Relaxed structures: MgS0.4375Te0.5625/MgTe on MgS0.25Te0.75(001)

Each layer is strained to the substrate's lattice, and an alloy is one quasirandom cell.

Bulk MgS0.4375Te0.5625, strained in its (001) plane (16 Mg, 7 S and 9 Te atoms), relaxed in r2SCAN+rVV10:
32
Lattice="8.8402 0 0 0 8.8402 0 0 0 11.6313" pbc="T T T"
Mg 0.056 4.396 0.318
Mg 0.194 0 0.514
Mg 4.39 4.217 0.528
Mg 4.227 0.215 0.685
S 2.15 0.07 2.044
Te 6.685 0.081 2.045
Te 6.704 4.362 2.049
Te 2.147 4.352 2.088
Mg 2.206 6.82 3.362
Mg 1.991 2.019 3.576
Mg 6.63 6.654 3.635
Mg 6.825 2.212 3.837
Te 4.32 2.204 5.118
S 0.094 2.186 5.152
Te 4.319 6.64 5.161
Te 0.102 6.658 5.163
Mg 0.192 0.204 6.617
Mg 0.224 4.227 6.574
Mg 4.197 0.027 6.795
Mg 4.215 4.4 6.812
S 2.129 0.069 8.144
Te 6.677 0.061 8.063
Te 6.711 4.345 8.116
S 2.134 4.352 8.152
Mg 2.016 6.635 9.272
Mg 2.181 2.205 9.487
Mg 6.839 6.66 9.617
Mg 6.657 2.156 9.82
S 4.328 2.167 10.809
Te 4.327 6.675 10.837
S 0.101 2.153 10.854
S 0.118 6.663 10.855

Bulk MgTe, strained in its (001) plane (MgTe), relaxed in r2SCAN+rVV10:
{"group": "C2", "cell": {"a": 6.251, "b": 6.251, "c": 4.58, "beta": 133.04}, "sites": [["Mg", "2b", 0, 0.8749, 0.5], ["Te", "2a", 0, 0.1251, 0]]}

A superlattice of the two layers (48 Mg, 9 S and 39 Te atoms), relaxed in r2SCAN:
96
Lattice="8.8402 0 0 0 8.8402 0 0 0 37.5308" pbc="T T T"
Mg 8.82 4.423 0.546
Mg 4.444 4.39 0.612
Mg 0.162 0.005 0.726
Mg 4.251 0.052 0.79
S 2.178 0.041 2.176
Te 6.658 0.044 2.236
Te 2.184 4.389 2.177
Te 6.663 4.374 2.264
Mg 2.202 6.812 3.535
Mg 2.051 2.04 3.668
Mg 6.636 6.641 3.833
Mg 6.811 2.193 3.98
S 0.121 2.181 5.225
Te 4.323 2.19 5.263
Te 0.111 6.649 5.32
Te 4.313 6.646 5.316
Mg 0.199 0.215 6.712
Mg 0.218 4.198 6.673
Mg 4.218 0.02 6.949
Mg 4.215 4.396 6.921
S 2.126 0.073 8.228
Te 6.7 0.074 8.178
S 2.128 4.349 8.226
Te 6.709 4.342 8.209
Mg 2.002 6.635 9.306
Mg 2.187 2.208 9.527
Mg 6.829 6.656 9.705
Mg 6.649 2.171 9.928
S 0.123 2.174 10.892
S 4.303 2.17 10.86
S 0.13 6.666 10.897
Te 4.296 6.675 10.878
Mg 0.093 4.412 11.984
Mg 0.223 0.014 12.138
Mg 4.338 4.224 12.19
Mg 4.186 0.212 12.348
Te 6.688 0.078 13.596
Te 6.697 4.34 13.615
S 2.13 0.081 13.726
Te 2.136 4.352 13.8
Mg 2.189 6.832 15.042
Mg 6.638 6.638 15.139
Mg 1.984 2.016 15.284
Mg 6.85 2.193 15.371
Te 4.398 2.171 16.707
Te 4.387 6.662 16.721
S 0.021 2.167 16.803
Te 0.023 6.665 16.761
Mg 0.039 4.244 18.182
Mg 8.831 0.168 18.264
Mg 4.39 4.406 18.327
Mg 4.426 0.007 18.402
Te 6.675 4.392 19.887
Te 2.168 0.023 19.975
Te 6.671 0.022 19.983
Te 2.169 4.392 19.951
Mg 2.208 2.214 21.646
Mg 6.633 2.236 21.623
Mg 2.178 6.623 21.589
Mg 6.663 6.6 21.57
Te 4.426 6.623 23.215
Te 4.427 2.215 23.282
Te 8.834 2.215 23.293
Te 8.835 6.624 23.278
Mg 0 4.423 24.944
Mg 4.421 4.439 24.918
Mg 4.423 8.82 24.91
Mg 8.838 8.836 24.935
Te 2.217 4.423 26.586
Te 6.624 4.423 26.586
Te 2.217 8.837 26.585
Te 6.624 8.837 26.586
Mg 2.21 2.213 28.246
Mg 6.631 2.211 28.243
Mg 2.211 6.628 28.248
Mg 6.63 6.63 28.245
Te 4.423 2.222 29.902
Te 8.838 2.221 29.91
Te 4.423 6.621 29.902
Te 8.838 6.622 29.903
Mg 4.419 0.001 31.541
Mg 4.438 4.422 31.578
Mg 8.822 4.427 31.587
Mg 0.003 8.836 31.552
Te 2.215 4.434 33.217
Te 2.217 8.833 33.2
Te 6.625 8.832 33.196
Te 6.625 4.434 33.28
Mg 2.214 2.209 34.846
Mg 6.629 2.172 34.884
Mg 2.238 6.638 34.884
Mg 6.601 6.676 34.922
Te 0.018 2.159 36.509
Te 4.404 2.162 36.524
Te 0.016 6.689 36.519
Te 4.401 6.69 36.61
